Relaxed point defects in Cu2Al2TeSe3 (C2)

Each is one defect in a periodic cell, named by the atoms that it adds and removes. Nearby atoms may have rearranged, and its site needn't be the most stable one. Unless it was free, the lattice is the bulk crystal's, which may come from another functional.

Se in place of one Cu atom (Al12Cu11Se19Te6, charge +1), loosely relaxed in r2SCAN:
48
Lattice="-3.7512 8.5601 -5.1257 3.7512 8.5601 5.1257 5.0856 0 -10.2283" pbc="T T T"
Se 2.589 4.407 -11.553
Se 2.632 10.171 -11.629
Se 0.216 7.981 -10.629
Cu 3.159 5.692 -9.565
Cu 3.118 11.413 -9.625
Se 1.386 7.024 -8.563
Al 5.823 3.05 -8.28
Al 5.789 14.413 -8.288
Al 5.685 8.682 -8.248
Se 3.733 15.711 -7.985
Se 3.871 4.359 -7.682
Se 3.814 10.091 -7.708
Al 1.964 3.007 -7.212
Al 1.898 14.393 -7.111
Al 1.973 8.778 -6.964
Se 6.314 7.196 -6.459
Se 0.07 4.26 -6.352
Se 0.046 10.069 -6.37
Cu 4.534 5.674 -5.77
Cu -1.769 8.548 -5.792
Cu 4.562 11.41 -5.83
Te 2.598 12.878 -5.118
Te 2.386 1.509 -5.036
Te 2.596 7.165 -5.048
Cu 6.843 8.658 -4.625
Cu 0.574 5.718 -4.464
Cu 0.595 11.451 -4.433
Se 5.061 4.34 -3.806
Se -1.208 7.242 -3.836
Se 5.056 10.079 -3.843
Al 3.198 8.72 -3.076
Al 3.246 3.017 -3.023
Al 3.125 14.304 -3.011
Se 1.291 4.348 -2.599
Se 1.298 10.087 -2.574
Se 1.289 15.777 -2.549
Al -0.635 3.016 -2.014
Al -0.641 8.78 -2.035
Al -0.624 14.424 -2.029
Se 3.814 7.238 -1.278
Cu 1.972 5.745 -0.736
Cu 1.966 11.376 -0.663
Te -0.016 7.204 -0.056
Te 0.04 1.511 -0.034
Te 0.014 12.885 -0.032
Cu 4.19 8.555 0.736
Se 2.554 4.444 1.233
Se 2.442 10.085 1.33

Se in place of one Al atom (Al11Cu12Se19Te6, charge +1), relaxed in r2SCAN:
48
Lattice="-3.7512 8.5601 -5.1257 3.7512 8.5601 5.1257 5.0856 0 -10.2283" pbc="T T T"
Se 2.581 4.366 -11.555
Se 2.622 9.861 -11.361
Cu 0.751 8.486 -10.9
Te 5.046 12.851 -10.25
Te 5.071 1.423 -10.229
Cu 3.045 5.766 -9.618
Cu 3.096 11.329 -9.548
Se 1.26 7.222 -8.906
Al 5.708 14.387 -8.261
Se 5.675 3.126 -8.172
Al 5.726 8.686 -8.217
Se 3.568 4.52 -7.672
Se 3.811 15.748 -7.688
Se 3.829 10.05 -7.642
Al 1.808 2.983 -7.099
Al 1.916 8.696 -7.105
Al 1.909 14.392 -7.138
Se 6.342 7.19 -6.411
Se 0.063 10.086 -6.43
Cu 4.484 5.697 -5.795
Cu -1.75 8.598 -5.772
Cu 4.554 11.407 -5.787
Te 2.553 1.465 -5.133
Te 2.52 7.16 -5.103
Te 2.593 12.902 -5.113
Cu 0.678 11.382 -4.46
Cu 0.542 5.681 -4.437
Cu 6.844 8.545 -4.443
Se -0.996 13.008 -3.97
Se 5.054 4.348 -3.829
Se -1.255 7.196 -3.824
Se 5.035 10.071 -3.817
Al 3.187 2.99 -3.132
Al 3.18 8.698 -3.123
Al 3.16 14.41 -3.072
Se 1.288 4.354 -2.556
Se 1.274 10.04 -2.543
Se 1.283 15.822 -2.531
Al -0.632 3.022 -2.022
Al -0.596 8.625 -1.99
Al -0.596 14.412 -2.024
Se 3.834 7.246 -1.311
Se 3.717 12.911 -1.259
Cu 2.054 5.735 -0.708
Cu 1.939 11.371 -0.632
Te 0.04 7.121 0.02
Cu 4.333 8.563 0.677
Se 2.517 10.049 1.334

Te in place of one Cu atom (Al12Cu11Se18Te7, charge +3), loosely relaxed in r2SCAN:
48
Lattice="-3.7512 8.5601 -5.1257 3.7512 8.5601 5.1257 5.0856 0 -10.2283" pbc="T T T"
Se 2.865 10.455 -11.737
Te 1.347 8.471 -10.822
Te 4.994 7.177 -10.296
Cu 3.013 5.706 -9.609
Cu 3.108 11.415 -9.507
Al 5.667 3.182 -8.456
Se 1.238 6.989 -8.53
Al 5.715 8.653 -8.249
Al 5.774 14.351 -8.25
Se 3.753 15.679 -7.835
Se 3.778 4.41 -7.687
Se 3.803 10.022 -7.69
Al 1.908 2.991 -7.187
Al 1.815 14.372 -7.063
Al 1.925 8.726 -6.94
Se 6.269 7.194 -6.407
Se 0.028 10.079 -6.372
Se 6.308 12.883 -6.427
Se 0.03 4.26 -6.319
Cu 4.477 5.682 -5.769
Cu -1.765 8.576 -5.789
Cu 4.509 11.362 -5.815
Te 2.557 1.446 -5.091
Te 2.56 12.855 -5.112
Te 2.54 7.143 -5.018
Cu 6.833 8.549 -4.489
Cu 0.513 5.72 -4.443
Cu 0.521 11.48 -4.448
Se 5.048 4.364 -3.809
Se -1.268 7.237 -3.841
Se 5.055 10.062 -3.832
Al 3.201 8.721 -3.091
Al 3.221 3.007 -3.043
Al 3.003 14.245 -2.977
Se 1.241 4.325 -2.62
Se 1.316 10.121 -2.603
Se 1.234 15.76 -2.497
Al -0.536 8.732 -2.106
Al -0.655 2.958 -2.036
Al -0.691 14.422 -1.995
Se 3.767 7.248 -1.258
Cu 1.931 5.726 -0.797
Cu 1.951 11.348 -0.634
Te -0.015 1.455 -0.037
Te 0.005 12.856 -0.011
Cu 4.359 8.527 0.714
Se 2.498 4.494 1.21
Se 2.523 10.011 1.282

Te in place of one Cu atom (Al12Cu11Se18Te7, charge +1), loosely relaxed in r2SCAN:
48
Lattice="-3.7512 8.5601 -5.1257 3.7512 8.5601 5.1257 5.0856 0 -10.2283" pbc="T T T"
Se 2.666 10.228 -11.656
Se 2.562 4.408 -11.572
Te 0.343 7.893 -10.636
Cu 3.137 5.695 -9.604
Cu 3.112 11.433 -9.618
Se 1.436 6.942 -8.382
Al 5.825 3.075 -8.309
Al 5.678 8.685 -8.257
Al 5.782 14.396 -8.331
Se 3.701 15.662 -8.106
Se 3.877 4.367 -7.695
Se 3.805 10.09 -7.715
Al 1.965 3.033 -7.204
Al 1.899 14.384 -7.105
Al 1.985 8.792 -6.9
Se 6.3 7.19 -6.481
Se 0.037 10.073 -6.364
Se 0.054 4.244 -6.333
Cu 4.524 5.667 -5.771
Cu -1.774 8.547 -5.793
Cu 4.552 11.39 -5.83
Te 2.595 12.857 -5.109
Te 2.394 1.549 -5.034
Te 2.615 7.172 -4.998
Cu 6.813 8.698 -4.684
Cu 0.575 5.724 -4.468
Cu 0.583 11.448 -4.426
Se 5.046 4.335 -3.8
Se -1.217 7.243 -3.842
Se 5.055 10.094 -3.826
Al 3.228 3.026 -3.011
Al 3.215 8.725 -3.039
Al 3.111 14.289 -2.992
Se 1.279 4.366 -2.589
Se 1.299 10.081 -2.577
Se 1.287 15.781 -2.548
Al -0.642 3.027 -2.014
Al -0.644 8.783 -2.047
Al -0.627 14.425 -2.039
Se 3.827 7.242 -1.25
Cu 1.963 5.772 -0.743
Cu 1.973 11.344 -0.659
Te -0.034 7.215 -0.063
Te 0.024 12.859 -0.064
Te 0.036 1.515 -0.043
Cu 4.213 8.576 0.744
Se 2.558 4.463 1.211
Se 2.445 10.081 1.342

Te in place of one Cu atom (Al12Cu11Se18Te7, charge +2, atomic moments summing to 0.7 μB), loosely relaxed in r2SCAN:
48
Lattice="-3.7512 8.5601 -5.1257 3.7512 8.5601 5.1257 5.0856 0 -10.2283" pbc="T T T"
Se 2.804 10.32 -11.585
Se 2.564 4.339 -11.543
Te 1.286 8.096 -11.106
Te 5.058 7.18 -10.254
Cu 3.127 5.649 -9.585
Cu 3.127 11.513 -9.483
Se 1.34 7.007 -8.553
Al 5.699 3.094 -8.337
Al 5.777 14.354 -8.261
Al 5.702 8.699 -8.239
Se 3.668 15.614 -8.014
Se 3.807 4.359 -7.655
Se 3.795 10.069 -7.681
Al 1.899 2.998 -7.119
Al 1.766 14.367 -7.073
Al 1.913 8.77 -6.963
Se 6.269 7.202 -6.437
Se 0.014 10.104 -6.385
Se 0.023 4.314 -6.35
Cu 4.479 5.698 -5.772
Cu -1.759 8.567 -5.795
Cu 4.513 11.39 -5.798
Te 2.501 1.48 -5.083
Te 2.574 12.903 -5.108
Te 2.539 7.166 -5.041
Cu 6.785 8.644 -4.58
Cu 0.565 11.471 -4.453
Cu 0.533 5.713 -4.436
Se 5 4.369 -3.803
Se -1.253 7.236 -3.841
Se 5.031 10.097 -3.805
Al 3.154 3.003 -3.082
Al 3.193 8.718 -3.09
Al 3.056 14.325 -3.002
Se 1.239 4.367 -2.567
Se 1.303 10.1 -2.601
Se 1.235 15.786 -2.523
Al -0.548 8.705 -2.059
Al -0.643 2.983 -2.015
Al -0.673 14.425 -1.999
Se 3.756 7.256 -1.249
Cu 1.959 5.715 -0.711
Cu 1.987 11.35 -0.67
Te 0.004 1.464 -0.013
Te 0.04 12.854 -0.045
Cu 4.31 8.574 0.719
Se 2.509 4.422 1.269
Se 2.495 10.055 1.31

Te in place of one Al atom (Al11Cu12Se18Te7, charge +1), relaxed in r2SCAN:
48
Lattice="-3.7512 8.5601 -5.1257 3.7512 8.5601 5.1257 5.0856 0 -10.2283" pbc="T T T"
Se 2.576 4.362 -11.583
Se 2.655 9.728 -11.305
Cu 0.691 8.432 -10.922
Te 5.015 12.847 -10.268
Te 5.095 1.493 -10.166
Cu 3.004 5.843 -9.725
Cu 3.091 11.309 -9.547
Se 1.225 7.252 -8.898
Al 5.706 14.377 -8.283
Al 5.736 8.684 -8.218
Te 5.718 3.277 -7.854
Se 3.366 4.598 -7.729
Se 3.807 15.74 -7.727
Se 3.845 10.047 -7.634
Al 1.916 14.38 -7.155
Al 1.722 2.991 -7.097
Al 1.923 8.704 -7.1
Se 6.35 7.184 -6.416
Se 0.073 10.095 -6.426
Cu 4.497 5.654 -5.865
Cu 4.562 11.405 -5.778
Cu -1.755 8.635 -5.739
Te 2.558 1.483 -5.164
Te 2.534 7.154 -5.107
Te 2.613 12.912 -5.116
Cu 0.555 5.676 -4.463
Cu 6.869 8.578 -4.467
Cu 0.728 11.359 -4.464
Se -0.932 13.02 -3.98
Se 5.049 4.338 -3.851
Se -1.246 7.179 -3.838
Se 5.024 10.063 -3.814
Al 3.189 2.979 -3.139
Al 3.185 8.679 -3.122
Al 3.148 14.418 -3.063
Se 1.295 4.346 -2.578
Se 1.274 10.014 -2.546
Se 1.301 15.865 -2.52
Al -0.618 3.02 -2.006
Al -0.556 8.559 -1.99
Al -0.561 14.443 -2.037
Se 3.852 7.237 -1.311
Se 3.638 12.905 -1.242
Cu 2.087 5.706 -0.744
Cu 1.888 11.331 -0.607
Te 0.084 7.083 0.035
Cu 4.356 8.571 0.668
Se 2.532 10.044 1.345

Cu in place of one Se atom (Al12Cu13Se17Te6, charge +1), relaxed in r2SCAN:
48
Lattice="-3.7512 8.5601 -5.1257 3.7512 8.5601 5.1257 5.0856 0 -10.2283" pbc="T T T"
Se 2.553 10.071 -11.547
Cu 0.771 8.538 -10.913
Te 5.065 1.505 -10.159
Te 5.087 7.109 -10.222
Cu 2.968 5.81 -9.748
Cu 3.131 11.354 -9.581
Se 1.252 7.199 -8.917
Se 1.323 12.861 -8.918
Al 5.719 8.689 -8.241
Al 5.711 14.372 -8.249
Al 5.598 3.119 -8.145
Cu 3.821 4.753 -7.668
Se 3.815 10.038 -7.674
Se 3.815 15.733 -7.674
Al 2.036 3.122 -7.212
Al 1.911 8.687 -7.112
Al 1.918 14.372 -7.103
Se 0.052 4.331 -6.422
Se 6.378 7.201 -6.437
Se 0.022 10.031 -6.422
Se 6.307 12.862 -6.433
Cu -1.815 8.561 -5.767
Cu 4.5 11.356 -5.77
Cu 4.667 5.825 -5.587
Te 2.566 1.508 -5.196
Te 2.543 7.114 -5.128
Te 2.527 12.842 -5.098
Cu 0.529 5.669 -4.453
Cu 6.86 8.535 -4.438
Cu 0.553 11.366 -4.435
Se -1.26 7.19 -3.829
Se 5.077 10.069 -3.807
Al 3.165 2.951 -3.124
Al 3.219 8.68 -3.106
Al 3.138 14.368 -3.086
Se 1.271 4.332 -2.563
Se 1.271 10.002 -2.562
Se 1.273 15.797 -2.564
Al -0.622 2.951 -2.001
Al -0.676 8.678 -2.017
Al -0.593 14.369 -2.038
Se 3.804 7.191 -1.294
Cu 2.016 5.669 -0.674
Cu 1.993 11.366 -0.689
Te 0.015 12.838 -0.026
Cu 4.363 8.563 0.64
Se 2.496 4.332 1.296
Se 2.523 10.032 1.295

Cu in place of one Se atom (Al12Cu13Se17Te6, charge -1), loosely relaxed in r2SCAN:
48
Lattice="-3.7512 8.5601 -5.1257 3.7512 8.5601 5.1257 5.0856 0 -10.2283" pbc="T T T"
Se 2.594 4.356 -11.627
Se 2.648 10.008 -11.501
Cu 0.695 8.661 -10.946
Te 4.957 7.014 -10.09
Te 5.108 1.713 -9.985
Cu 3.104 11.391 -9.565
Cu 2.124 5.01 -9.318
Se 1.188 7.277 -8.986
Al 5.723 14.411 -8.281
Al 5.725 8.664 -8.229
Al 5.822 3.362 -7.835
Cu 3.776 4.577 -7.733
Se 3.829 10.059 -7.653
Se 3.825 15.768 -7.676
Al 1.773 3.316 -7.497
Al 1.927 8.655 -7.123
Al 1.926 14.405 -7.091
Se 0.055 10.059 -6.457
Se 6.455 7.277 -6.37
Cu 5.317 5.117 -6.075
Cu -1.85 8.695 -5.692
Cu 4.566 11.428 -5.738
Te 2.523 1.704 -5.355
Te 2.684 6.983 -5.271
Te 2.586 12.905 -5.07
Cu 0.603 5.699 -4.488
Cu 6.947 8.653 -4.408
Cu 0.653 11.33 -4.448
Se 5.067 4.348 -3.755
Se -1.228 7.208 -3.834
Se 4.979 9.972 -3.843
Se -1.063 12.935 -3.833
Al 3.165 2.965 -3.181
Al 3.168 8.542 -3.207
Al 3.118 14.48 -3.043
Se 1.282 4.345 -2.557
Se 1.277 9.912 -2.569
Se 1.28 15.945 -2.556
Al -0.554 14.478 -2.065
Al -0.598 2.957 -1.946
Al -0.627 8.571 -1.919
Se 3.787 7.191 -1.291
Se 3.598 12.928 -1.273
Cu 1.887 11.311 -0.673
Cu 1.944 5.708 -0.624
Te -0.03 12.896 -0.048
Cu 4.407 8.674 0.573
Se 2.514 10.053 1.33

Cu in place of one Se atom (Al12Cu13Se17Te6, charge -3), loosely relaxed in r2SCAN:
48
Lattice="-3.7512 8.5601 -5.1257 3.7512 8.5601 5.1257 5.0856 0 -10.2283" pbc="T T T"
Se 2.599 4.355 -11.57
Cu 2.194 9.988 -11.119
Cu 1.763 7.66 -10.954
Te 5.018 12.811 -10.228
Te 5.158 1.537 -10.12
Cu 3.143 5.762 -9.651
Cu 2.896 11.574 -9.482
Se 1.313 7.019 -8.668
Al 1.886 9.453 -8.723
Al 5.727 14.404 -8.277
Al 5.794 8.702 -8.211
Al 5.813 2.917 -7.793
Se 3.791 4.399 -7.717
Se 4.01 10.068 -7.556
Se 3.825 15.737 -7.61
Al 1.927 3.018 -7.118
Al 1.866 14.461 -7.038
Se 0.195 10.075 -6.682
Se 6.375 7.209 -6.38
Cu 4.369 5.836 -5.825
Cu -1.685 8.694 -5.85
Cu 4.57 11.423 -5.646
Te 2.718 1.503 -5.174
Te 2.465 7.368 -5.218
Te 2.502 12.834 -5.084
Cu 0.662 5.75 -4.509
Cu 0.54 11.266 -4.488
Cu 6.92 8.6 -4.4
Se -1.256 7.164 -3.909
Se 4.924 4.59 -3.763
Se -1.239 12.872 -3.78
Se 5.002 10.02 -3.712
Al 3.137 3.078 -3.126
Al 2.993 8.639 -3.109
Al 3.126 14.321 -3.044
Se 1.235 4.403 -2.557
Se 1.009 9.929 -2.521
Se 1.278 15.763 -2.523
Al -0.632 14.373 -2.008
Al -0.596 2.966 -1.943
Al -1.24 8.578 -1.861
Se 3.79 7.283 -1.212
Se 3.727 12.812 -1.238
Cu 1.888 11.266 -0.718
Cu 2.059 5.659 -0.626
Te 0.109 7.163 0.017
Cu 4.468 8.628 0.69
Se 2.6 10.066 1.326

Cu in place of one Se atom (Al12Cu13Se17Te6, charge -2, atomic moments summing to 0.4 μB), relaxed in r2SCAN:
48
Lattice="-3.7512 8.5601 -5.1257 3.7512 8.5601 5.1257 5.0856 0 -10.2283" pbc="T T T"
Se 2.634 4.397 -11.585
Se 2.658 10.025 -11.507
Cu 0.698 8.692 -10.965
Te 5.047 12.884 -10.234
Te 4.988 7.034 -10.089
Te 5.123 1.704 -9.988
Cu 3.083 11.392 -9.544
Cu 1.941 4.991 -9.259
Se 1.209 7.346 -9.001
Al 5.734 14.412 -8.258
Al 5.736 8.677 -8.217
Al 5.875 3.407 -7.84
Cu 3.769 4.548 -7.779
Se 3.819 15.766 -7.675
Se 3.846 10.071 -7.639
Al 1.722 3.372 -7.486
Al 1.924 8.689 -7.133
Al 1.898 14.403 -7.125
Se 0.031 10.053 -6.472
Se 6.467 7.303 -6.365
Cu 5.417 5.098 -6.162
Cu -1.883 8.652 -5.751
Cu 4.585 11.469 -5.73
Te 2.494 1.684 -5.348
Te 2.649 7.02 -5.264
Te 2.555 12.886 -5.131
Cu 0.583 5.72 -4.461
Cu 0.669 11.291 -4.484
Cu 6.939 8.673 -4.394
Se -1.017 12.921 -3.887
Se 5.029 4.369 -3.807
Se -1.239 7.231 -3.826
Se 4.971 9.992 -3.831
Al 3.156 2.959 -3.196
Al 3.161 8.567 -3.213
Al 3.25 14.365 -3.078
Se 1.287 4.349 -2.55
Se 1.273 9.931 -2.558
Se 1.324 15.818 -2.564
Al -0.594 14.414 -2.056
Al -0.594 2.963 -1.933
Al -0.626 8.582 -1.907
Se 3.79 7.215 -1.302
Se 3.556 12.906 -1.191
Cu 1.97 5.723 -0.632
Cu 1.859 11.287 -0.618
Cu 4.438 8.62 0.638
Se 2.536 10.041 1.353

Cu in place of one Se atom (Al12Cu13Se17Te6, charge -4, atomic moments summing to 0.5 μB), loosely relaxed in r2SCAN:
48
Lattice="-3.7512 8.5601 -5.1257 3.7512 8.5601 5.1257 5.0856 0 -10.2283" pbc="T T T"
Al 2.07 6.116 -13.107
Se 2.617 4.259 -11.551
Cu 2.251 9.946 -11.106
Cu 1.871 7.533 -11.047
Te 5.055 12.961 -10.069
Cu 3.14 5.711 -9.669
Cu 2.959 11.573 -9.485
Se 1.292 7.038 -8.728
Al 1.875 9.456 -8.741
Al 5.783 8.698 -8.241
Al 5.825 2.901 -7.745
Se 3.782 4.386 -7.712
Se 3.994 10.056 -7.564
Se 3.649 15.81 -7.639
Al 1.92 3.019 -7.11
Al 1.792 14.487 -7.084
Se 0.206 10.081 -6.686
Se 6.367 7.206 -6.413
Cu -1.663 8.695 -5.891
Cu 4.389 5.806 -5.817
Cu 4.536 11.41 -5.652
Te 2.677 1.485 -5.159
Te 2.504 7.366 -5.218
Te 2.491 12.866 -5.122
Cu 0.72 5.724 -4.523
Cu 6.895 8.613 -4.458
Cu 0.58 11.262 -4.483
Se -1.161 7.19 -4.001
Se 4.907 4.543 -3.774
Se 4.998 10.039 -3.715
Se -1.222 12.852 -3.735
Al 3.109 3.064 -3.128
Al 3.002 8.669 -3.117
Al 3.122 14.338 -3.071
Se 1.218 4.383 -2.542
Se 1.06 9.955 -2.504
Se 1.262 15.76 -2.546
Al -0.599 2.906 -1.936
Al -1.254 8.511 -1.915
Al -0.617 14.35 -1.949
Se 3.727 12.834 -1.26
Se 3.713 7.268 -1.22
Cu 1.826 11.361 -0.692
Cu 2.027 5.615 -0.579
Te 0.093 7.146 0.013
Te 0.099 1.516 0.121
Cu 4.429 8.606 0.664
Se 2.584 10.062 1.3

Cu in place of one Te atom (Al12Cu13Se18Te5, charge -1), relaxed in r2SCAN:
48
Lattice="-3.7512 8.5601 -5.1257 3.7512 8.5601 5.1257 5.0856 0 -10.2283" pbc="T T T"
Se 2.621 4.334 -11.56
Se 2.67 10.069 -11.352
Cu 0.805 8.583 -10.9
Cu 5.081 1.435 -10.233
Cu 3.094 5.636 -9.54
Cu 3.139 11.468 -9.436
Se 1.308 7.219 -8.923
Al 5.786 2.593 -8.338
Al 5.716 8.71 -8.287
Al 5.743 14.399 -8.194
Se 3.921 4.254 -7.722
Se 3.847 15.845 -7.713
Se 3.818 10.058 -7.602
Al 1.96 3.047 -7.129
Al 1.889 8.704 -7.098
Al 1.925 14.465 -7.142
Se 0.056 4.401 -6.432
Se 6.354 7.263 -6.437
Se 0.007 10.107 -6.415
Cu 4.545 5.687 -5.864
Cu 4.533 11.487 -5.772
Cu -1.757 8.601 -5.744
Te 2.542 1.488 -5.121
Te 2.542 7.131 -5.118
Te 2.544 12.951 -5.116
Cu 6.839 8.59 -4.486
Cu 0.556 11.485 -4.463
Cu 0.541 5.687 -4.37
Se 5.032 4.4 -3.804
Se -1.267 7.263 -3.8
Se 5.081 10.105 -3.822
Al 3.126 3.046 -3.111
Al 3.198 8.702 -3.139
Al 3.161 14.469 -3.092
Se 1.269 10.056 -2.634
Se 1.168 4.254 -2.515
Se 1.24 15.848 -2.52
Al -0.656 14.399 -2.044
Al -0.698 2.597 -1.901
Al -0.628 8.708 -1.949
Se 3.779 7.219 -1.313
Cu 1.95 11.468 -0.802
Cu 1.994 5.635 -0.694
Te 0.001 7.111 -0.003
Te 0.001 12.921 -0.005
Cu 4.283 8.583 0.665
Se 2.418 10.07 1.115
Se 2.465 4.331 1.323

Cu in place of one Te atom (Al12Cu13Se18Te5, charge -3), loosely relaxed in r2SCAN:
48
Lattice="-3.7512 8.5601 -5.1257 3.7512 8.5601 5.1257 5.0856 0 -10.2283" pbc="T T T"
Se 2.579 10.051 -11.49
Cu 0.76 8.532 -10.953
Te 5.061 7.079 -10.218
Te 5.028 12.924 -10.21
Cu 3.578 2.929 -9.888
Cu 3.035 5.497 -9.596
Cu 3.112 11.369 -9.507
Se 1.27 7.194 -8.934
Al 5.743 2.204 -8.797
Al 5.759 8.66 -8.263
Al 5.641 14.537 -8.213
Se 3.756 16.011 -7.889
Se 3.769 4.332 -7.614
Se 3.837 10.013 -7.61
Al 1.942 14.516 -7.204
Al 1.901 8.663 -7.107
Al 1.86 3.073 -7.043
Se 6.311 12.968 -6.57
Se -0.036 4.403 -6.359
Se 6.448 7.305 -6.386
Se 0.049 10.059 -6.416
Cu 4.562 5.813 -5.814
Cu 4.641 11.467 -5.714
Cu -2.194 9.164 -5.563
Te 2.564 12.934 -5.192
Te 2.528 1.472 -5.074
Te 2.496 7.145 -5.043
Cu 8.049 9.167 -4.854
Cu 0.583 11.473 -4.465
Cu 0.5 5.64 -4.262
Se -1.285 7.284 -3.851
Se 5.039 4.382 -3.817
Se 4.997 10.12 -3.698
Al 3.16 3.02 -3.067
Al 3.121 8.754 -3.068
Al 3.132 14.403 -3.108
Se 1.193 10.073 -2.536
Se 1.256 15.733 -2.508
Se 1.171 4.141 -2.422
Al -0.69 14.33 -2.1
Al -0.704 8.664 -1.945
Al -0.172 2.027 -1.591
Se 3.762 7.197 -1.306
Cu 2.006 5.607 -0.662
Cu 1.911 11.424 -0.637
Cu 4.29 8.509 0.716
Se 2.408 4.223 1.292
Se 2.482 10.032 1.266

Cu in place of one Te atom (Al12Cu13Se18Te5, charge -2, atomic moments summing to 0.4 μB), relaxed in r2SCAN:
48
Lattice="-3.7512 8.5601 -5.1257 3.7512 8.5601 5.1257 5.0856 0 -10.2283" pbc="T T T"
Se 2.756 4.174 -11.561
Se 2.64 10.063 -11.362
Cu 0.759 8.582 -10.993
Cu 3.1 5.582 -9.593
Cu 3.151 11.445 -9.445
Se 1.294 7.179 -8.97
Cu 3.646 0.786 -8.493
Al 5.47 2.536 -8.279
Al 5.773 8.657 -8.261
Al 5.834 14.31 -8.147
Se 3.866 4.351 -7.623
Se 3.863 10.016 -7.637
Se 3.849 15.65 -7.649
Al 1.91 8.693 -7.165
Al 1.914 3.073 -7.106
Al 1.905 14.373 -7.088
Se 0.014 10.073 -6.509
Se 0.026 4.409 -6.402
Se 6.459 7.316 -6.395
Cu 4.611 5.835 -5.835
Cu 4.618 11.388 -5.766
Te 2.542 1.498 -5.115
Te 2.541 7.186 -5.12
Te 2.541 12.777 -5.121
Cu 0.466 11.389 -4.467
Cu 0.471 5.835 -4.399
Se 5.059 4.412 -3.831
Se -1.377 7.318 -3.841
Se 5.077 10.07 -3.727
Al 3.171 3.077 -3.127
Al 3.175 8.692 -3.074
Al 3.181 14.368 -3.149
Se 1.219 4.354 -2.61
Se 1.223 10.016 -2.596
Se 1.237 15.644 -2.588
Al -0.751 14.311 -2.087
Al -0.381 2.535 -1.952
Al -0.689 8.659 -1.976
Cu 1.45 0.788 -1.78
Se 3.791 7.181 -1.265
Cu 1.934 11.442 -0.785
Cu 1.988 5.583 -0.641
Cu 0.029 1.316 -0.004
Te 0 7.1 -0.005
Te -0.001 12.9 -0.003
Cu 4.327 8.581 0.759
Se 2.446 10.061 1.132
Se 2.329 4.176 1.328

Cu in place of one Te atom (Al12Cu13Se18Te5, charge -4, atomic moments summing to 0.5 μB), loosely relaxed in r2SCAN:
48
Lattice="-3.7512 8.5601 -5.1257 3.7512 8.5601 5.1257 5.0856 0 -10.2283" pbc="T T T"
Se 2.561 4.42 -11.672
Se 2.552 10.059 -11.552
Cu 0.757 8.548 -10.96
Te 5.068 7.086 -10.216
Te 5.033 12.948 -10.222
Cu 3.621 2.935 -9.828
Cu 3.031 5.525 -9.588
Cu 3.124 11.35 -9.569
Al 5.767 2.083 -9.034
Se 1.273 7.221 -8.938
Al 5.781 8.675 -8.271
Al 5.632 14.519 -8.196
Se 3.728 15.965 -7.854
Se 3.718 4.342 -7.616
Se 3.863 10.042 -7.633
Al 1.934 14.483 -7.172
Al 1.916 8.715 -7.129
Al 1.836 3.081 -7.038
Se 6.419 7.29 -6.398
Se 0.058 10.068 -6.427
Se -0.061 4.398 -6.35
Cu 4.551 5.791 -5.817
Cu 4.654 11.467 -5.705
Cu -2.271 8.989 -5.606
Te 2.561 12.916 -5.153
Te 2.528 1.492 -5.072
Te 2.513 7.187 -5.071
Cu 7.89 9.01 -4.855
Cu 0.552 11.478 -4.45
Cu 0.548 5.668 -4.299
Se 5.059 4.375 -3.822
Se -1.28 7.254 -3.834
Se 4.973 10.12 -3.686
Al 3.17 3.041 -3.069
Al 3.106 8.755 -3.056
Al 3.154 14.415 -3.097
Se 1.215 4.205 -2.473
Se 1.173 10.067 -2.526
Se 1.315 15.794 -2.49
Al -0.643 14.389 -2.113
Al -0.731 8.664 -1.939
Al -0.111 2.045 -1.43
Se 3.769 7.206 -1.297
Cu 2.018 5.604 -0.661
Cu 1.895 11.389 -0.602
Cu 4.288 8.526 0.716
Se 2.442 4.303 1.326
Se 2.511 10.057 1.327

Cu in place of one Al atom (Al11Cu13Se18Te6, charge -2), loosely relaxed in r2SCAN:
48
Lattice="-3.7512 8.5601 -5.1257 3.7512 8.5601 5.1257 5.0856 0 -10.2283" pbc="T T T"
Se 2.61 4.368 -11.563
Se 2.575 10.062 -11.517
Cu 0.811 8.557 -10.913
Te 5.092 1.504 -10.18
Te 5.056 12.89 -10.24
Cu 3.11 11.348 -9.563
Cu 3.09 5.681 -9.529
Se 1.279 7.223 -8.916
Cu 5.746 2.989 -8.2
Al 5.728 8.653 -8.227
Al 5.725 14.407 -8.246
Se 3.806 4.339 -7.692
Se 3.813 15.773 -7.685
Se 3.838 10.041 -7.648
Al 1.943 3.065 -7.125
Al 1.906 8.703 -7.11
Al 1.92 14.402 -7.13
Se 0.004 4.358 -6.41
Se 6.331 7.173 -6.424
Se 0.051 10.08 -6.412
Cu 4.476 5.662 -5.824
Cu -1.816 8.592 -5.792
Cu 4.573 11.406 -5.778
Te 2.543 1.473 -5.129
Te 2.541 7.179 -5.099
Te 2.586 12.882 -5.123
Cu 6.884 8.566 -4.49
Cu 0.546 5.706 -4.437
Cu 0.576 11.457 -4.425
Se 5.048 4.352 -3.809
Se -1.253 7.234 -3.806
Se 5.053 10.072 -3.784
Al 3.175 2.986 -3.113
Al 3.176 8.724 -3.104
Al 3.173 14.41 -3.098
Se 1.268 4.342 -2.56
Se 1.251 10.049 -2.556
Se 1.28 15.773 -2.55
Al -0.641 14.364 -2.094
Al -0.612 2.918 -1.958
Al -0.7 8.721 -1.939
Se 3.808 7.22 -1.31
Cu 1.936 11.403 -0.67
Cu 2.029 5.673 -0.645
Te 0.014 7.131 -0.003
Cu 4.321 8.56 0.684
Se 2.516 4.35 1.291
Se 2.483 10.057 1.294
